Relaxed structures: Zn3La on amorphous SiO2

The learned potential PET-MAD made the oxide and the electrode by melting and quenching. DFT then relaxed the atoms toward forces of 0.1 eV/Å.

A periodic stack of oxide and electrode (La15O68Si34Zn44), relaxed in r2SCAN:
161
Lattice="10.5 0 0 0 10.5 0 0 0 27.0509" pbc="T T T"
Si 7.377 9.012 0.023
O 6.862 7.479 0.198
O 2.142 7.316 0.427
O 5.319 5.295 0.49
Si 3.374 8.33 0.701
Si 5.063 3.734 0.815
O 6.536 3.088 1.006
O 9.168 3.857 1.013
Si 0.102 4.606 1.189
Si 5.873 6.648 1.18
O 1.379 3.637 1.419
O 7.901 9.567 1.439
O 4.58 7.575 1.472
O 2.988 9.614 1.593
Si 7.947 3.13 1.802
O 8.403 1.612 2.011
O 4.05 3.573 2.074
O 2.366 1.515 2.444
Si 2.525 3.119 2.435
O 10.474 5.583 2.464
O 6.716 6.268 2.512
Si 8.392 0.111 2.559
Si 2.822 0.037 2.894
O 9.896 10.217 2.961
O 7.663 3.89 3.213
Si 7.305 5.381 3.74
O 4.174 0.236 3.773
O 0.008 7.815 3.774
O 7.45 0.049 3.873
O 2.276 3.766 3.887
Si 10.238 6.244 3.909
O 1.776 9.801 3.878
Si 0.237 9.369 4.038
O 8.679 6.019 4.342
O 4.89 7.673 4.563
O 6.137 5.307 4.878
O 0.83 5.676 4.965
O 0.301 1.801 5.084
Si 2.102 4.704 5.188
Si 7.13 0.281 5.435
Si 4.253 0.579 5.362
Si 4.926 6.242 5.408
O 3.499 5.497 5.468
O 5.765 1.157 5.6
O 10.255 9.713 5.555
O 3.012 1.506 5.793
Si 5.252 8.525 5.935
O 6.732 9.261 6.003
Si 10.054 0.724 6.122
O 8.428 0.911 6.2
Si 1.543 2.101 6.155
O 4.138 9.666 6.188
O 1.751 3.68 6.405
O 5.332 7.113 6.801
O 0.743 1.12 7.262
La 7.665 8.184 8.387
Zn 4.321 2.103 9.012
La 2.171 10.359 9.34
Zn 6.671 4.966 9.526
Zn 7.855 1.167 9.627
Zn 9.049 5.824 9.747
Zn 5.466 10.144 9.684
Zn 0.234 7.735 9.796
Zn 4.185 4.627 9.931
Zn 9.644 9.996 9.964
Zn 8.506 3.411 10.226
Zn 0.003 1.875 10.397
Zn 2.053 5.854 10.433
Zn 2.251 3.015 10.458
Zn 0.109 4.397 11.252
Zn 7.45 9.847 11.311
La 5.397 7.279 11.356
Zn 8.667 7.748 11.389
Zn 2.33 8.152 11.409
La 5.678 2.393 11.537
Zn 4.006 10.135 11.842
Zn 8.014 5.156 12.096
Zn 1.966 1.144 12.319
Zn 0.129 9.518 12.311
Zn 0.464 6.877 12.519
La 9.344 1.925 13.237
La 2.636 4.623 13.203
Zn 6.156 5.012 13.721
Zn 9.93 4.949 13.813
Zn 3.859 1.497 14.068
La 6.423 10.112 14.212
Zn 6.209 2.551 14.417
La 2.548 9.006 14.449
Zn 5.053 7.086 14.488
La 8.536 7.649 14.501
Zn 1.524 1.684 15.131
Zn 10.24 10.293 15.15
Zn 8.031 4.049 15.333
Zn 0.959 6.381 15.333
Zn 0.607 3.871 15.786
La 4.007 3.978 16.047
Zn 6.534 6.115 16.275
Zn 4.467 0.652 16.507
Zn 3.744 7.176 16.706
Zn 5.779 8.607 16.743
Zn 8.255 9.875 16.709
Zn 6.764 1.96 16.839
Zn 0.038 8.308 16.777
Zn 9.414 5.508 16.865
Zn 1.512 10.296 17.087
La 9.771 1.936 17.671
Zn 2.603 1.924 17.858
Zn 7.29 4.364 17.952
Zn 4.969 5.725 18.41
La 1.631 5.839 18.363
Zn 6.497 10.499 18.389
La 7.786 7.569 18.699
La 3.595 9.405 19.041
La 5.227 2.698 19.616
O 10.017 7.094 19.939
O 2.043 7.868 20.02
O 0.948 2.171 20.449
O 0.205 4.711 20.597
Si 0.688 8.004 20.792
Si 2.127 1.099 21.169
Si 9.99 6.028 21.201
O 10.434 9.364 21.151
Si 0.241 3.27 21.372
O 9.191 2.953 21.597
O 8.524 5.897 21.816
O 3.09 2.35 21.927
O 6.711 2.581 22.098
O 0.538 6.929 22.077
O 8.79 0.495 22.313
Si 8.248 1.986 22.449
O 1.046 0.703 22.53
Si 10.246 10.254 22.496
O 6.435 7.243 22.734
O 0.944 3.562 22.806
O 3.627 7.451 22.947
Si 2.528 3.343 23.087
O 3.255 4.8 23.057
Si 7.672 6.277 23.148
Si 6.73 3.321 23.622
Si 5.13 7.618 23.621
O 7.066 4.887 23.695
O 10.039 9.312 23.788
Si 3.334 6.143 23.945
O 8.073 2.461 24.023
O 8.636 7.039 24.196
O 5.403 9.071 24.253
O 5.387 3.005 24.389
O 2.777 2.73 24.564
O 4.802 6.389 24.687
Si 9.458 8.278 24.873
O 2.153 6.169 25.032
Si 4.185 2.34 25.235
O 4.318 0.748 25.261
Si 4.917 9.812 25.609
O 0.209 7.748 25.722
O 8.487 9.045 25.913
Si 1.248 6.668 26.28
O 3.797 8.874 26.29
O 6.159 9.98 26.624
O 4.273 2.966 26.701
O 0.406 5.437 26.894

A periodic stack of oxide and electrode (La15O68Si34Zn44), relaxed in r2SCAN:
161
Lattice="10.5 0 0 0 10.5 0 0 0 27.6545" pbc="T T T"
O 4.942 1.661 0.17
O 7.996 8.622 0.841
Si 9.399 7.808 0.956
O 2.88 0.505 1.211
Si 6.503 9.102 1.191
O 10.364 8.905 1.605
Si 5.524 1.54 1.669
O 6.32 0.136 1.797
O 9.599 6.465 1.875
O 6.165 2.974 2.2
O 6.07 7.98 2.248
O 0.744 0.622 2.413
O 1.725 6.262 2.477
O 3.913 4.617 2.563
Si 2.337 0.951 2.711
O 4.236 1.844 2.76
Si 10.297 9.927 2.83
Si 0.185 5.892 2.958
Si 4.825 3.393 3.101
O 0.116 4.282 3.144
Si 3.082 5.851 3.28
O 8.822 10.498 3.294
O 1.922 2.39 3.438
O 4.119 7.058 3.562
Si 5.637 7.589 3.719
O 2.877 10.331 3.802
Si 0.562 3.036 4.097
O 0.386 9.178 4.138
O 9.683 2.204 4.358
O 10.316 6.515 4.405
O 6.598 6.494 4.475
O 5.122 3.672 4.649
O 5.779 8.94 4.62
Si 8.735 0.918 4.656
O 2.557 5.429 4.725
O 7.171 1.265 5.055
Si 3.159 10.315 5.397
O 4.322 0.979 5.529
O 1.106 3.445 5.581
Si 0.261 9.585 5.695
O 9.464 0.055 5.843
Si 10.196 6.635 6.012
Si 5.867 1.185 6.062
Si 2.017 4.696 6.053
Si 6.983 6.364 6.071
O 1.676 10.322 6.128
Si 5.491 8.924 6.227
O 3.845 9.028 6.218
Si 5.031 3.933 6.257
O 8.597 6.281 6.324
O 0.061 8.171 6.475
O 3.49 4.249 6.705
O 6.172 5.055 6.655
O 0.895 5.733 6.704
O 6.262 7.639 6.808
O 5.728 2.579 6.903
O 6.074 10.295 6.931
La 2.154 8.633 9.016
Zn 8.838 0.588 9.069
La 7.138 3.962 9.36
Zn 9.527 8.667 9.413
Zn 9.993 2.735 9.578
Zn 1.869 3.5 9.6
La 5.859 0.019 9.755
Zn 3.162 5.553 10.01
Zn 4.258 3.015 10.055
Zn 7.444 7.385 10.058
Zn 2.761 1.048 10.258
Zn 4.753 7.499 10.376
Zn 0.35 0.265 10.575
La 10.283 5.907 10.687
Zn 8.373 1.55 11.421
Zn 8.448 9.333 11.564
Zn 5.136 4.854 11.71
Zn 2.603 7.275 11.727
Zn 5.999 2.355 11.854
Zn 0.546 8.713 12.025
Zn 6.194 8.502 12.09
Zn 7.29 6.187 12.311
La 0.619 2.938 12.441
Zn 7.943 3.848 12.388
Zn 3.623 2.592 12.666
La 3.443 9.96 12.967
Zn 6.764 0.337 13.083
Zn 2.997 5.151 13.133
Zn 9.673 0.162 13.233
Zn 4.864 6.893 13.423
Zn 1.047 6.646 13.696
Zn 9.298 5.34 13.809
Zn 0.671 8.977 14.548
La 7.786 8.159 14.696
La 5.61 3.888 14.832
Zn 0.932 0.935 14.885
Zn 3.225 1.766 15.159
La 8.615 2.306 15.183
Zn 5.45 0.518 15.282
Zn 3.634 6.171 15.596
La 1.214 4.221 15.679
Zn 10.374 6.991 15.988
Zn 8.332 5.416 16.105
Zn 4.927 8.599 16.088
Zn 9.705 10.169 16.387
Zn 7.299 10.295 16.783
Zn 6.093 6.346 17.204
Zn 0.971 1.636 17.432
Zn 3.69 0.885 17.469
Zn 6.066 1.827 17.537
La 1.712 9.02 17.487
Zn 7.209 4.001 17.892
Zn 9.856 4.035 18.024
Zn 3.822 6.938 18.022
La 3.782 3.905 18.11
Zn 1.283 6.049 18.116
La 8.856 6.979 18.664
La 5.562 9.414 19
La 8.846 1.245 19.079
Si 0.295 9.056 20.291
O 7.538 10.17 20.435
O 0.008 0.162 20.952
O 6.864 7.733 20.983
O 9.414 8.343 21.094
O 1.647 8.699 21.228
Si 7.941 8.976 21.406
O 4.335 8.203 21.611
O 5.171 5.651 21.666
O 2.632 6.253 21.67
Si 5.621 7.2 21.898
Si 2.743 7.846 21.987
O 0.961 2.329 22.059
O 3.206 3.769 22.201
Si 0.405 0.831 22.356
Si 3.737 5.286 22.363
Si 1.847 3.315 22.985
O 7.687 9.286 22.985
O 6.083 7.334 23.446
O 1.388 10.488 23.39
O 9.676 0.78 23.48
O 1.018 4.64 23.456
O 2.613 7.954 23.618
O 3.893 5.693 23.939
Si 6.91 8.517 24.182
O 2.253 2.542 24.347
Si 0.2 0.013 24.544
Si 3.141 6.903 24.742
O 9.99 6.252 24.859
Si 0.737 5.212 24.962
O 5.854 9.447 24.993
O 10.312 9.038 25.076
O 7.975 7.892 25.222
O 1.946 6.143 25.53
Si 9.544 7.668 25.538
O 0.523 1.073 25.742
Si 1.435 2.435 25.745
O 4.022 7.731 25.817
O 0.611 3.853 25.895
Si 4.766 9.131 26.164
O 3.692 10.342 26.374
O 2.528 2.225 26.911
O 9.809 7.439 27.108
Si 3.471 1.036 27.461
O 5.564 8.975 27.555
